Relaxed structures from a DFT study of Ta in place of Hf at the 180° domain wall on (100) in polar orthorhombic (Pca21) HfO2

They can include metastable forms and reference structures, such as a clean host or a free molecule. Learned potentials proposed many of the starting structures, and made any amorphous part.

The defect with the wall at one place (Hf63O128Ta, charge +1), relaxed in r2SCAN+rVV10:
192
Lattice="5.0433 5.0175 0 -5.0433 5.0175 0 0.0001 -0.3324 41.897" pbc="T T T"
O -1.271 3.906 0.11
O 3.772 3.906 0.111
O -3.833 6.091 0.491
O 1.21 6.091 0.491
Hf -0.208 2.422 1.146
Hf -0.208 7.439 1.146
Hf -2.689 4.738 1.482
Hf 2.354 4.738 1.483
O -1.024 5.825 2.088
O 4.019 5.825 2.088
O 1.079 3.369 2.49
O 1.078 8.387 2.49
O -1.453 3.398 2.724
O -1.453 8.415 2.724
O -3.477 5.748 3.195
O 1.566 5.748 3.196
Hf -0.199 4.746 3.766
Hf -0.199 9.764 3.766
Hf 2.332 2.383 4.097
Hf 2.332 7.4 4.097
O -0.92 1.393 4.654
O -0.92 6.41 4.654
O 1.069 3.746 5.128
O 1.069 8.764 5.128
O -1.451 3.749 5.337
O 3.593 3.749 5.337
O -3.426 6.403 5.838
O 1.617 6.403 5.838
Hf -0.195 2.378 6.384
Hf -0.195 7.395 6.384
Hf -2.713 4.717 6.715
Hf 2.33 4.717 6.715
O -0.898 5.699 7.255
O 4.146 5.7 7.255
O 1.077 3.34 7.76
O 1.077 8.358 7.76
O -1.448 3.339 7.958
O -1.448 8.357 7.958
O -3.424 5.692 8.465
O 1.619 5.692 8.465
Hf -0.188 4.694 8.999
Hf -0.188 9.712 8.999
Hf 2.33 2.361 9.331
Hf 2.33 7.378 9.331
O -0.91 1.353 9.881
O -0.91 6.37 9.881
O 1.069 3.71 10.381
O 1.069 8.727 10.382
O -1.448 3.707 10.592
O 3.595 3.707 10.592
O -3.436 6.362 11.065
O 1.607 6.362 11.065
Hf -0.192 2.322 11.618
Hf -0.192 7.34 11.618
Hf -2.724 4.688 11.949
Hf 2.32 4.688 11.949
O -0.953 5.683 12.532
O 4.091 5.683 12.533
O 1.075 3.315 12.99
O 1.075 8.332 12.991
O -1.444 3.292 13.228
O -1.444 8.31 13.229
O -3.547 5.732 13.632
O 1.496 5.732 13.632
Hf -0.161 4.64 14.236
Hf -0.162 9.658 14.236
Hf 2.325 2.313 14.565
Hf 2.325 7.331 14.565
O -1.32 5.964 15.242
O 3.724 5.964 15.242
O -3.802 3.769 15.606
O 1.241 3.769 15.604
O -1.258 3.498 15.844
O -1.258 8.517 15.845
O 1.307 1.309 16.223
O 1.306 6.327 16.223
Hf -2.342 4.958 16.85
Hf 2.7 4.959 16.85
Hf 0.14 2.634 17.18
Hf 0.14 7.652 17.18
O -1.509 1.531 17.832
O -1.508 6.548 17.832
O -3.616 3.973 18.225
O 1.427 3.973 18.222
O -1.093 3.957 18.457
O 3.95 3.956 18.46
O 0.931 1.589 18.934
O 0.932 6.608 18.933
Hf -2.337 2.577 19.465
Hf 2.706 2.576 19.465
Hf -4.867 4.942 19.8
Hf 0.176 4.946 19.797
O -1.625 5.924 20.393
O 3.42 5.925 20.396
O -3.61 3.561 20.869
O 1.433 3.565 20.858
O -1.085 3.55 21.059
O -1.084 8.57 21.071
O 0.889 0.885 21.585
O 0.886 5.908 21.586
Hf -2.342 4.909 22.083
Hf 2.699 4.909 22.086
Hf 0.177 2.579 22.407
Hf 0.177 7.599 22.424
O -1.635 1.576 22.992
O -1.637 6.598 22.986
O -3.596 3.927 23.518
O 1.438 3.921 23.488
O -1.079 3.932 23.669
O 3.959 3.927 23.699
O 0.868 1.583 24.208
O 0.884 6.589 24.212
Hf -2.33 2.536 24.703
Hf 2.692 2.542 24.7
Hf -4.846 4.89 25.043
Hf 0.176 4.886 25.014
O 3.396 5.841 25.6
O -1.661 5.85 25.571
O 1.458 3.576 26.115
O -3.617 3.476 26.156
O -1.073 3.512 26.275
O -1.031 8.486 26.338
O 0.909 0.86 26.8
O 0.848 5.953 26.845
Hf -2.317 4.888 27.316
Hf 2.739 4.866 27.347
Hf 0.194 2.55 27.664
Ta 0.214 7.562 27.675
O -1.619 1.549 28.197
O -1.543 6.598 28.155
O -3.618 3.852 28.661
O 1.454 3.926 28.724
O -1.087 3.91 28.884
O 4.003 3.883 28.867
O 0.939 1.527 29.384
O 0.837 6.606 29.373
Hf -2.32 2.529 29.956
Hf 2.73 2.532 29.963
Hf -4.848 4.881 30.299
Hf 0.19 4.858 30.296
O -1.638 5.84 30.782
O 3.406 5.833 30.776
O -3.59 3.496 31.303
O 1.453 3.477 31.324
O -1.063 3.49 31.487
O -1.065 8.511 31.494
O 0.886 0.82 32.017
O 0.902 5.849 31.992
Hf -2.332 4.842 32.574
Hf 2.713 4.839 32.578
Hf 0.191 2.51 32.919
Hf 0.189 7.526 32.911
O -1.633 1.523 33.398
O -1.631 6.54 33.4
O -3.595 3.873 33.931
O 1.449 3.878 33.938
O -1.077 3.865 34.115
O 3.968 3.864 34.117
O 0.892 1.51 34.627
O 0.89 6.525 34.62
Hf -2.332 2.492 35.192
Hf 2.714 2.494 35.196
Hf -4.851 4.829 35.526
Hf 0.192 4.829 35.527
O -1.625 5.815 36.032
O 3.418 5.815 36.031
O -3.596 3.451 36.547
O 1.448 3.451 36.55
O -1.072 3.462 36.75
O -1.071 8.481 36.751
O 0.915 0.797 37.222
O 0.917 5.816 37.221
Hf -2.337 4.82 37.813
Hf 2.707 4.821 37.813
Hf 0.195 2.456 38.146
Hf 0.195 7.474 38.146
O -1.575 1.462 38.675
O -1.575 6.479 38.675
O -3.596 3.813 39.16
O 1.447 3.814 39.161
O -1.084 3.836 39.391
O 3.96 3.836 39.391
O 1.02 1.379 39.785
O 1.02 6.396 39.785
Hf -2.362 2.473 40.426
Hf 2.681 2.473 40.426
Hf -4.841 4.787 40.765
Hf 0.202 4.787 40.765
O -1.213 1.12 41.381
O -1.213 6.138 41.381
O 1.268 3.301 41.772
O 1.268 8.319 41.772

The defect with the wall at one place (Hf63O128Ta, charge +1), relaxed in r2SCAN+rVV10:
192
Lattice="5.0433 5.0175 0 -5.0433 5.0175 0 0.0001 -0.3324 41.897" pbc="T T T"
O -1.276 3.887 0.13
O 3.767 3.887 0.13
O -3.84 6.077 0.507
O 1.202 6.076 0.508
Hf -0.191 2.427 1.133
Hf -0.191 7.445 1.133
Hf -2.674 4.752 1.462
Hf 2.369 4.751 1.463
O -1.027 5.857 2.118
O 4.017 5.855 2.116
O 1.083 3.413 2.507
O 1.082 8.432 2.506
O -1.441 3.429 2.742
O -1.441 8.447 2.746
O -3.467 5.797 3.218
O 1.576 5.798 3.217
Hf -0.197 4.809 3.748
Hf 4.846 4.81 3.749
Hf 2.334 2.441 4.083
Hf 2.331 7.46 4.08
O -0.914 1.462 4.677
O -0.911 6.476 4.684
O 1.076 3.823 5.148
O 1.075 8.839 5.146
O -1.449 3.839 5.346
O 3.594 3.834 5.354
O -3.423 6.496 5.87
O 1.618 6.496 5.869
Hf -0.193 2.478 6.364
Hf -0.191 7.494 6.371
Hf -2.712 4.804 6.698
Hf 2.333 4.807 6.701
O -0.91 5.819 7.294
O 4.149 5.808 7.269
O 1.065 3.458 7.787
O 1.068 8.48 7.78
O -1.452 3.444 7.958
O -1.452 8.481 7.979
O -3.411 5.803 8.501
O 1.632 5.809 8.494
Hf -0.191 4.826 8.983
Hf 4.847 4.849 8.981
Hf 2.32 2.494 9.322
Hf 2.313 7.515 9.316
O -0.942 1.492 9.899
O -0.84 6.572 9.908
O 1.087 3.874 10.394
O 1.039 8.864 10.411
O 3.617 3.818 10.618
O -1.454 3.892 10.556
O -3.426 6.531 11.083
O 1.541 6.563 11.125
Hf -0.196 2.516 11.616
Ta -0.216 7.528 11.605
Hf -2.74 4.832 11.933
Hf 2.316 4.854 11.964
O -0.848 5.916 12.434
O -0.909 0.824 12.479
O 1.029 8.451 12.943
O 1.072 3.477 13.005
O -1.429 8.457 13.12
O -1.46 3.539 13.162
O -3.395 5.804 13.682
O 1.661 5.815 13.711
Hf 4.844 4.855 14.235
Hf -0.178 4.851 14.264
Hf 2.328 2.502 14.578
Hf 2.349 7.527 14.581
O -0.864 1.553 15.066
O -0.881 6.558 15.062
O -3.963 3.892 15.584
O 1.075 3.897 15.615
O -1.443 3.888 15.784
O 3.591 3.895 15.753
O 1.643 1.545 16.296
O 1.645 6.566 16.301
Hf -0.182 2.542 16.869
Hf -0.182 7.563 16.851
Hf -2.7 4.873 17.196
Hf 2.341 4.872 17.199
O -0.875 0.834 17.679
O -0.871 5.857 17.679
O 1.082 3.507 18.227
O 1.081 8.527 18.216
O -1.438 3.518 18.4
O 3.605 3.514 18.388
O -3.395 5.871 18.914
O 1.65 5.87 18.916
Hf -0.181 4.893 19.474
Hf 4.862 4.889 19.471
Hf -2.701 2.551 19.812
Hf 2.342 2.551 19.812
O -0.872 1.577 20.304
O -0.873 6.596 20.305
O -3.956 3.937 20.834
O 1.087 3.938 20.838
O -1.438 3.928 21.02
O 3.605 3.929 21.017
O 1.637 1.581 21.53
O 1.637 6.599 21.531
Hf -0.176 2.58 22.091
Hf -0.176 7.598 22.091
Hf -2.7 4.91 22.424
Hf 2.343 4.91 22.424
O -0.891 0.893 22.936
O -0.89 5.911 22.936
O 1.082 3.553 23.453
O 1.082 8.571 23.452
O -1.435 3.564 23.657
O 3.608 3.564 23.656
O -3.422 5.925 24.126
O 1.621 5.925 24.126
Hf -0.179 4.946 24.71
Hf 4.865 4.946 24.71
Hf -2.71 2.579 25.042
Hf 2.333 2.58 25.042
O -0.938 1.589 25.589
O -0.938 6.606 25.589
O -3.956 3.957 26.058
O 1.088 3.957 26.058
O -1.432 3.974 26.296
O 3.611 3.974 26.296
O 1.504 1.534 26.689
O 1.504 6.551 26.689
Hf -0.147 2.632 27.328
Hf -0.147 7.65 27.328
Hf -2.707 4.958 27.657
Hf 2.336 4.958 27.657
O -1.312 1.308 28.299
O -1.312 6.326 28.299
O 1.25 3.501 28.672
O 1.25 8.518 28.671
O -1.249 3.769 28.914
O 3.794 3.769 28.914
O -3.729 5.963 29.279
O 1.314 5.963 29.279
Hf -2.334 2.313 29.943
Hf -2.334 7.331 29.943
Hf -4.892 4.64 30.271
Hf 0.152 4.64 30.271
O -1.501 5.737 30.892
O 3.542 5.737 30.892
O 1.433 3.294 31.287
O 1.433 8.312 31.287
O -1.086 3.318 31.531
O -1.086 8.335 31.531
O -4.097 5.685 31.986
O 0.946 5.685 31.986
Hf -2.331 4.69 32.56
Hf 2.712 4.69 32.56
Hf 0.181 2.321 32.889
Hf 0.181 7.338 32.889
O -1.611 1.34 33.461
O -1.611 6.357 33.461
O -3.608 3.705 33.922
O 1.435 3.705 33.922
O -1.083 3.709 34.144
O 3.961 3.709 34.144
O 0.907 1.35 34.633
O 0.907 6.368 34.633
Hf -2.342 2.361 35.181
Hf -2.342 7.379 35.181
Hf -4.863 4.692 35.506
Hf 0.18 4.692 35.506
O -1.614 5.706 36.069
O 3.43 5.706 36.069
O -3.604 3.347 36.555
O 1.439 3.347 36.555
O -1.087 3.348 36.776
O -1.087 8.366 36.777
O 0.909 0.696 37.241
O 0.909 5.713 37.241
Hf -2.341 4.734 37.798
Hf 2.702 4.734 37.798
Hf 0.19 2.366 38.127
Hf 0.19 7.383 38.127
O -1.577 1.369 38.717
O -1.577 6.387 38.717
O -3.609 3.737 39.168
O 1.434 3.737 39.168
O -1.091 3.762 39.411
O 3.953 3.761 39.411
O 1.016 1.32 39.811
O 1.016 6.338 39.812
Hf -2.372 2.414 40.416
Hf 2.672 2.414 40.416
Hf -4.859 4.741 40.744
Hf 0.185 4.741 40.744
O -1.214 1.089 41.423
O -1.213 6.107 41.424
O 1.268 3.285 41.785
O 1.268 8.303 41.785

The defect with the wall at one place (Hf63O128Ta, charge +1), relaxed in r2SCAN+rVV10:
192
Lattice="5.0433 5.0175 0 -5.0433 5.0175 0 0.0001 -0.3324 41.897" pbc="T T T"
O -1.273 3.902 0.117
O 3.77 3.902 0.117
O -3.835 6.086 0.501
O 1.208 6.086 0.501
Hf -0.208 2.418 1.142
Hf -0.208 7.436 1.142
Hf -2.688 4.734 1.478
Hf 2.355 4.734 1.478
O -1.025 5.824 2.098
O 4.018 5.824 2.098
O 1.079 3.367 2.496
O 1.079 8.385 2.496
O -1.452 3.394 2.729
O -1.452 8.412 2.729
O -3.476 5.745 3.204
O 1.567 5.745 3.205
Hf -0.199 4.745 3.76
Hf -0.199 9.762 3.76
Hf 2.333 2.381 4.091
Hf 2.333 7.399 4.091
O -0.92 1.389 4.662
O -0.92 6.406 4.662
O 1.07 3.743 5.133
O 1.07 8.76 5.134
O -1.449 3.748 5.342
O 3.594 3.748 5.342
O -3.425 6.402 5.846
O 1.618 6.402 5.847
Hf -0.194 2.375 6.379
Hf -0.194 7.392 6.379
Hf -2.713 4.713 6.709
Hf 2.33 4.713 6.709
O -0.898 5.698 7.263
O 4.146 5.698 7.262
O 1.078 3.339 7.764
O 1.078 8.356 7.765
O -1.447 3.335 7.962
O -1.446 8.353 7.962
O -3.423 5.688 8.472
O 1.621 5.688 8.472
Hf -0.187 4.693 8.993
Hf -0.187 9.711 8.993
Hf 2.33 2.359 9.326
Hf 2.33 7.377 9.325
O -0.911 1.349 9.888
O -0.909 6.367 9.888
O 1.069 3.707 10.386
O 1.068 8.724 10.387
O -1.448 3.706 10.596
O 3.596 3.705 10.597
O -3.435 6.361 11.072
O 1.608 6.362 11.073
Hf -0.191 2.319 11.612
Hf -0.191 7.337 11.613
Hf -2.725 4.683 11.943
Hf 2.32 4.685 11.943
O -0.954 5.683 12.54
O 4.092 5.682 12.541
O 1.076 3.313 12.993
O 1.074 8.33 12.999
O -1.444 3.288 13.231
O -1.442 8.308 13.235
O -3.545 5.727 13.64
O 1.499 5.727 13.64
Hf -0.162 4.638 14.228
Hf -0.162 9.659 14.234
Hf 2.328 2.311 14.558
Hf 2.323 7.33 14.562
O -1.316 5.963 15.249
O 3.727 5.966 15.253
O -3.801 3.767 15.618
O 1.242 3.765 15.604
O -1.259 3.496 15.843
O -1.255 8.516 15.856
O 1.311 1.306 16.228
O 1.308 6.327 16.234
Hf -2.34 4.957 16.843
Hf 2.699 4.957 16.848
Hf 0.138 2.629 17.163
Hf 0.142 7.655 17.185
O -1.506 1.524 17.843
O -1.504 6.545 17.838
O -3.608 3.972 18.247
O 1.425 3.965 18.215
O -1.087 3.95 18.452
O 3.951 3.945 18.485
O 0.927 1.592 18.932
O 0.942 6.601 18.942
Hf -2.325 2.561 19.47
Hf 2.694 2.566 19.465
Hf -4.852 4.942 19.803
Hf 0.168 4.939 19.772
O -1.637 5.903 20.369
O 3.418 5.892 20.398
O -3.622 3.525 20.9
O 1.454 3.624 20.859
O -1.076 3.552 21.05
O -1.035 8.526 21.115
O 0.922 0.912 21.551
O 0.86 6.001 21.602
Hf -2.319 4.923 22.086
Hf 2.734 4.903 22.118
Hf 0.188 2.586 22.429
Ta 0.206 7.599 22.44
O -1.537 6.63 22.932
O -1.614 1.58 22.974
O -3.626 3.884 23.419
O 1.445 3.956 23.485
O 3.996 3.918 23.641
O -1.095 3.945 23.656
O 0.94 1.556 24.147
O 0.838 6.637 24.14
Hf -2.325 2.562 24.726
Hf 2.726 2.565 24.733
Hf -4.855 4.917 25.068
Hf 0.184 4.895 25.065
O 3.401 5.869 25.547
O -1.641 5.875 25.553
O -3.596 3.534 26.069
O 1.447 3.514 26.091
O -1.069 3.523 26.256
O -1.071 8.545 26.263
O 0.88 0.857 26.788
O 0.895 5.885 26.763
Hf -2.336 4.877 27.343
Hf 2.709 4.873 27.348
Hf 0.185 2.547 27.688
Hf 0.183 7.562 27.681
O -1.643 1.562 28.165
O -1.642 6.579 28.166
O -3.599 3.908 28.702
O 1.445 3.913 28.71
O -1.079 3.904 28.878
O 3.965 3.902 28.88
O 0.878 1.548 29.405
O 0.875 6.563 29.398
Hf -2.336 2.527 29.957
Hf 2.71 2.528 29.961
Hf -4.859 4.865 30.299
Hf 0.184 4.865 30.3
O -1.648 5.837 30.789
O 3.395 5.837 30.787
O -3.602 3.48 31.322
O 1.441 3.48 31.326
O -1.077 3.487 31.499
O -1.076 8.505 31.5
O 0.881 0.815 32.024
O 0.882 5.834 32.022
Hf -2.34 4.838 32.574
Hf 2.703 4.838 32.575
Hf 0.181 2.506 32.914
Hf 0.181 7.523 32.914
O -1.641 1.518 33.411
O -1.641 6.535 33.411
O -3.601 3.869 33.943
O 1.442 3.87 33.943
O -1.084 3.861 34.125
O 3.96 3.861 34.125
O 0.882 1.507 34.637
O 0.883 6.524 34.637
Hf -2.338 2.489 35.193
Hf 2.705 2.488 35.193
Hf -4.857 4.824 35.525
Hf 0.186 4.824 35.525
O -1.631 5.812 36.043
O 3.412 5.812 36.043
O -3.601 3.449 36.557
O 1.442 3.449 36.557
O -1.077 3.458 36.759
O -1.077 8.475 36.759
O 0.91 0.792 37.233
O 0.91 5.81 37.233
Hf -2.341 4.818 37.81
Hf 2.702 4.818 37.81
Hf 0.191 2.454 38.143
Hf 0.191 7.472 38.143
O -1.577 1.457 38.687
O -1.577 6.475 38.687
O -3.599 3.808 39.168
O 1.444 3.808 39.168
O -1.087 3.833 39.398
O 3.956 3.833 39.398
O 1.016 1.377 39.796
O 1.016 6.394 39.796
Hf -2.364 2.467 40.423
Hf 2.679 2.467 40.424
Hf -4.844 4.783 40.761
Hf 0.2 4.783 40.761
O -1.216 1.115 41.392
O -1.216 6.132 41.392
O 1.266 3.298 41.779
O 1.266 8.316 41.779

The defect with the wall at one place (Hf63O128Ta, charge +1), relaxed in r2SCAN+rVV10:
192
Lattice="5.0433 5.0175 0 -5.0433 5.0175 0 0.0001 -0.3324 41.897" pbc="T T T"
O -1.275 3.898 0.119
O 3.768 3.898 0.119
O -3.837 6.09 0.489
O 1.206 6.09 0.489
Hf -0.192 2.439 1.144
Hf -0.192 7.456 1.144
Hf -2.676 4.764 1.474
Hf 2.367 4.764 1.474
O -1.021 5.859 2.098
O 4.022 5.859 2.098
O 1.085 3.418 2.495
O 1.085 8.435 2.495
O -1.44 3.438 2.732
O -1.44 8.456 2.732
O -3.466 5.805 3.198
O 1.578 5.804 3.198
Hf -0.194 4.811 3.76
Hf 4.849 4.811 3.76
Hf 2.338 2.445 4.091
Hf 2.338 7.463 4.091
O -0.906 1.467 4.662
O -0.906 6.485 4.662
O 1.082 3.827 5.133
O 1.081 8.845 5.133
O -1.444 3.835 5.34
O 3.599 3.835 5.34
O -3.419 6.495 5.85
O 1.624 6.495 5.85
Hf -0.184 2.48 6.377
Hf -0.183 7.498 6.378
Hf -2.702 4.811 6.71
Hf 2.342 4.811 6.71
O -0.89 5.808 7.258
O 4.153 5.808 7.258
O 1.081 3.458 7.769
O 1.081 8.476 7.769
O -1.438 3.454 7.958
O -1.438 8.472 7.958
O -3.403 5.813 8.478
O 1.641 5.813 8.478
Hf -0.183 4.835 8.99
Hf 4.861 4.836 8.99
Hf 2.338 2.494 9.328
Hf 2.338 7.511 9.327
O -0.883 1.511 9.878
O -0.883 6.529 9.877
O -3.961 3.869 10.39
O 1.083 3.869 10.39
O -1.44 3.873 10.579
O 3.603 3.872 10.58
O -3.41 6.539 11.097
O 1.633 6.539 11.098
Hf -0.181 2.513 11.607
Hf -0.18 7.53 11.607
Hf -2.709 4.843 11.94
Hf 2.335 4.844 11.941
O -0.901 0.836 12.507
O -0.903 5.854 12.507
O 1.074 3.495 13.008
O 1.073 8.513 13.01
O -1.444 3.494 13.214
O 3.601 3.498 13.217
O -3.428 5.855 13.694
O 1.614 5.856 13.695
Hf -0.187 4.882 14.226
Hf 4.859 4.882 14.227
Hf 2.325 2.518 14.557
Hf 2.321 7.536 14.558
O -0.953 1.513 15.162
O -0.945 6.537 15.163
O -3.967 3.885 15.62
O 1.079 3.886 15.614
O -1.44 3.909 15.845
O 3.605 3.908 15.861
O 1.503 1.471 16.251
O 1.502 6.49 16.266
Hf -0.159 2.553 16.839
Hf -0.159 7.573 16.856
Hf -2.717 4.885 17.168
Hf 2.33 4.885 17.175
O -1.317 1.231 17.874
O -1.321 6.249 17.869
O 1.241 3.435 18.221
O 1.252 8.453 18.243
O -1.25 3.694 18.452
O 3.788 3.689 18.488
O -3.753 5.901 18.825
O 1.307 5.896 18.858
Hf -2.33 2.232 19.464
Hf -2.362 7.253 19.464
Hf 0.124 4.568 19.763
Hf 0.153 9.583 19.798
O -1.526 5.652 20.422
O 3.526 5.638 20.454
O 1.454 3.304 20.841
O 1.418 8.222 20.871
O -1.083 3.246 21.059
O -1.039 8.226 21.129
O -4.074 5.649 21.51
O 0.903 5.712 21.586
Hf -2.31 4.645 22.079
Hf 2.739 4.623 22.114
Hf 0.19 2.273 22.425
Ta 0.21 7.287 22.437
O -1.519 6.337 22.954
O 3.446 6.303 23
O -3.63 3.597 23.393
O 1.439 3.672 23.471
O -1.049 8.66 23.646
O -1.094 3.67 23.657
O 0.96 1.274 24.132
O 0.854 6.36 24.135
Hf -2.33 2.313 24.727
Hf -2.321 7.335 24.735
Hf 0.177 4.636 25.062
Hf -4.866 4.662 25.066
O -1.633 5.635 25.558
O 3.406 5.631 25.557
O 1.442 3.278 26.088
O 1.441 8.318 26.062
O -1.079 3.288 26.259
O -1.081 8.311 26.267
O -4.171 5.65 26.781
O 0.888 5.657 26.76
Hf -2.339 4.665 27.341
Hf 2.706 4.661 27.348
Hf 0.181 2.326 27.688
Hf 0.179 7.341 27.679
O -1.649 6.371 28.168
O 3.393 6.371 28.169
O -3.608 3.706 28.697
O 1.435 3.712 28.706
O -1.083 3.704 28.877
O -1.081 8.719 28.88
O 0.879 1.354 29.404
O 0.876 6.369 29.398
Hf -2.345 2.35 29.957
Hf -2.343 7.368 29.961
Hf -4.869 4.682 30.298
Hf 0.175 4.681 30.3
O -1.65 5.666 30.788
O 3.393 5.666 30.786
O 1.436 3.316 31.326
O 1.436 8.334 31.322
O -1.088 3.323 31.499
O -1.087 8.341 31.501
O 0.869 0.659 32.021
O 0.871 5.678 32.02
Hf -2.345 4.697 32.573
Hf 2.699 4.697 32.574
Hf 0.176 2.358 32.913
Hf 0.176 7.375 32.913
O -1.651 1.383 33.411
O -1.651 6.4 33.411
O -3.611 3.741 33.94
O 1.432 3.742 33.94
O -1.087 3.734 34.123
O 3.956 3.734 34.124
O 0.881 1.386 34.636
O 0.881 6.403 34.636
Hf -2.348 2.383 35.192
Hf -2.348 7.401 35.192
Hf -4.867 4.714 35.525
Hf 0.177 4.713 35.525
O -1.634 5.714 36.042
O 3.41 5.714 36.041
O -3.606 3.357 36.556
O 1.437 3.357 36.557
O -1.088 3.366 36.76
O -1.088 8.384 36.761
O 0.898 0.709 37.232
O 0.899 5.726 37.232
Hf -2.345 4.747 37.81
Hf 2.698 4.747 37.81
Hf 0.187 2.381 38.142
Hf 0.187 7.399 38.142
O -1.586 1.39 38.694
O -1.586 6.407 38.694
O -3.611 3.756 39.163
O 1.432 3.756 39.163
O -1.092 3.775 39.399
O 3.951 3.775 39.399
O 1.014 1.334 39.795
O 1.014 6.351 39.795
Hf -2.375 2.43 40.428
Hf 2.668 2.43 40.428
Hf -4.859 4.755 40.758
Hf 0.184 4.755 40.758
O -1.212 1.104 41.403
O -1.212 6.122 41.403
O 1.269 3.296 41.776
O 1.269 8.313 41.776

The defect with the wall at one place (Hf63O128Ta, charge +1), relaxed in r2SCAN+rVV10:
192
Lattice="5.0433 5.0175 0 -5.0433 5.0175 0 0.0001 -0.3324 41.897" pbc="T T T"
O -1.274 3.9 0.115
O 3.77 3.9 0.115
O -3.836 6.084 0.501
O 1.208 6.084 0.501
Hf -0.209 2.415 1.14
Hf -0.209 7.433 1.14
Hf -2.689 4.73 1.478
Hf 2.354 4.73 1.478
O -1.025 5.819 2.096
O 4.018 5.819 2.096
O 1.078 3.363 2.496
O 1.078 8.38 2.496
O -1.454 3.389 2.727
O -1.454 8.407 2.727
O -3.475 5.739 3.206
O 1.568 5.739 3.206
Hf -0.2 4.74 3.759
Hf -0.2 9.757 3.759
Hf 2.333 2.377 4.091
Hf 2.333 7.394 4.091
O -0.918 1.387 4.659
O -0.918 6.404 4.66
O 1.069 3.738 5.135
O 1.069 8.756 5.135
O -1.451 3.745 5.337
O 3.593 3.745 5.338
O -3.421 6.4 5.85
O 1.623 6.399 5.85
Hf -0.195 2.37 6.377
Hf -0.194 7.388 6.376
Hf -2.712 4.707 6.708
Hf 2.33 4.707 6.708
O -0.89 5.687 7.256
O 4.153 5.687 7.256
O 1.077 3.332 7.768
O 1.077 8.349 7.768
O -1.449 3.326 7.952
O -1.449 8.344 7.952
O -3.412 5.677 8.48
O 1.632 5.677 8.481
Hf -0.187 4.687 8.987
Hf -0.187 9.705 8.987
Hf 2.334 2.354 9.325
Hf 2.334 7.372 9.325
O -0.89 1.359 9.87
O -0.89 6.376 9.869
O 1.071 3.706 10.393
O 1.071 8.724 10.392
O -1.447 3.711 10.571
O 3.597 3.71 10.573
O -3.404 6.371 11.101
O 1.638 6.371 11.101
Hf -0.19 2.327 11.601
Hf -0.19 7.344 11.601
Hf -2.714 4.667 11.939
Hf 2.329 4.667 11.94
O -0.888 5.648 12.493
O 4.157 5.647 12.493
O 1.074 3.288 13.01
O 1.074 8.306 13.009
O -1.449 3.284 13.192
O -1.449 8.304 13.196
O -3.416 5.634 13.718
O 1.627 5.633 13.717
Hf -0.189 4.645 14.218
Hf -0.187 9.662 14.218
Hf 2.328 2.316 14.553
Hf 2.325 7.332 14.55
O -0.912 1.3 15.123
O -0.906 6.322 15.123
O 1.064 3.661 15.628
O 1.062 8.674 15.626
O -1.452 3.658 15.823
O 3.59 3.656 15.841
O -3.437 6.316 16.308
O 1.611 6.318 16.317
Hf -0.196 2.269 16.831
Hf -0.193 7.283 16.845
Hf -2.731 4.635 17.162
Hf 2.317 4.637 17.176
O -0.956 5.623 17.766
O 4.088 5.633 17.779
O 1.073 3.262 18.233
O 1.071 8.289 18.237
O -1.451 3.228 18.453
O -1.443 8.263 18.487
O -3.555 5.679 18.868
O 1.477 5.696 18.886
Hf -0.162 4.577 19.452
Hf -0.159 9.615 19.463
Hf 2.318 2.257 19.788
Hf 2.329 7.292 19.776
O -1.34 5.893 20.442
O 3.665 5.873 20.47
O -3.801 3.699 20.868
O 1.285 3.747 20.85
O -1.237 3.443 21.06
O -1.183 8.433 21.134
O 1.305 1.262 21.443
O 1.247 6.316 21.529
Hf -2.299 4.936 22.069
Hf 2.736 4.904 22.111
Hf 0.169 2.608 22.43
Ta 0.193 7.631 22.438
O -1.498 1.505 23.042
O -1.408 6.558 22.99
O -3.63 3.906 23.384
O 1.44 3.965 23.468
O -1.098 3.943 23.663
O 3.992 3.91 23.657
O 0.995 1.538 24.113
O 0.899 6.63 24.117
Hf -2.314 2.557 24.724
Hf 2.734 2.564 24.736
Hf -4.853 4.939 25.064
Hf 0.189 4.917 25.058
O -1.615 5.894 25.575
O 3.425 5.889 25.579
O -3.592 3.551 26.05
O 1.452 3.527 26.076
O -1.062 3.534 26.26
O -1.066 8.556 26.27
O 0.898 0.875 26.775
O 0.912 5.899 26.755
Hf -2.33 4.881 27.343
Hf 2.714 4.878 27.352
Hf 0.186 2.553 27.686
Hf 0.185 7.567 27.678
O -1.632 1.564 28.174
O -1.632 6.58 28.172
O -3.598 3.91 28.695
O 1.445 3.915 28.706
O -1.079 3.908 28.881
O 3.966 3.905 28.884
O 0.884 1.548 29.401
O 0.882 6.564 29.395
Hf -2.334 2.53 29.958
Hf 2.712 2.53 29.961
Hf -4.858 4.87 30.298
Hf 0.185 4.87 30.3
O -1.644 5.841 30.791
O 3.399 5.841 30.79
O -3.602 3.485 31.32
O 1.442 3.484 31.323
O -1.076 3.49 31.499
O -1.076 8.508 31.501
O 0.884 0.819 32.023
O 0.885 5.838 32.021
Hf -2.339 4.84 32.574
Hf 2.704 4.841 32.575
Hf 0.181 2.508 32.913
Hf 0.181 7.526 32.913
O -1.639 1.52 33.411
O -1.639 6.537 33.411
O -3.601 3.87 33.941
O 1.442 3.871 33.942
O -1.083 3.863 34.125
O 3.96 3.863 34.125
O 0.884 1.508 34.636
O 0.884 6.526 34.636
Hf -2.337 2.49 35.192
Hf 2.706 2.489 35.192
Hf -4.856 4.826 35.524
Hf 0.187 4.826 35.524
O -1.63 5.813 36.042
O 3.413 5.813 36.042
O -3.601 3.45 36.556
O 1.443 3.45 36.556
O -1.076 3.458 36.758
O -1.076 8.476 36.758
O 0.91 0.793 37.232
O 0.911 5.811 37.232
Hf -2.341 4.818 37.81
Hf 2.702 4.818 37.809
Hf 0.191 2.455 38.142
Hf 0.191 7.472 38.142
O -1.577 1.458 38.685
O -1.577 6.475 38.685
O -3.599 3.808 39.167
O 1.445 3.808 39.167
O -1.086 3.833 39.397
O 3.957 3.833 39.397
O 1.017 1.376 39.795
O 1.016 6.394 39.795
Hf -2.364 2.467 40.422
Hf 2.679 2.467 40.422
Hf -4.843 4.781 40.76
Hf 0.2 4.781 40.761
O -1.216 1.113 41.391
O -1.216 6.131 41.391
O 1.265 3.296 41.778
O 1.265 8.313 41.778
